Relaxed crystal structures

HfTaN2 (Pbcm), relaxed in OFR2:
{"group": "Pbcm", "cell": {"a": 6.079, "b": 5.253, "c": 5.509}, "sites": [["Hf", "4d", 0.1273, 0.0824, 0.25], ["Ta", "4d", 0.378, 0.5848, 0.25], ["N", "4c", 0.3814, 0.25, 0], ["N", "4c", 0.8675, 0.25, 0]]}
